Relaxed structures from a DFT study of a free-standing 0.51 nm thick (10-10) film of WC (P-6m2); 4 atomic layers, unlike faces with the top one C-terminated

They can include metastable forms, forms that only their symmetry keeps from distorting, and reference structures, such as a clean host or a free molecule. Many lattices were held, and may come from another functional.

A film (2 C and 2 W atoms), relaxed in PBEsol:
4
Lattice="2.8405 0 0 0 2.9164 0 0 0 18.4" pbc="T T F"
W 0 1.458 7.653
C 1.42 0 8.343
W 0 0 10.102
C 1.42 1.458 10.702

A film (2 C and 2 W atoms, net moment 0.3 μB), relaxed in r2SCAN:
4
Lattice="2.8405 0 0 0 2.9164 0 0 0 18.4" pbc="T T F"
W 0 1.458 7.638
C 1.42 0 8.336
W 0 0 10.102
C 1.42 1.458 10.724
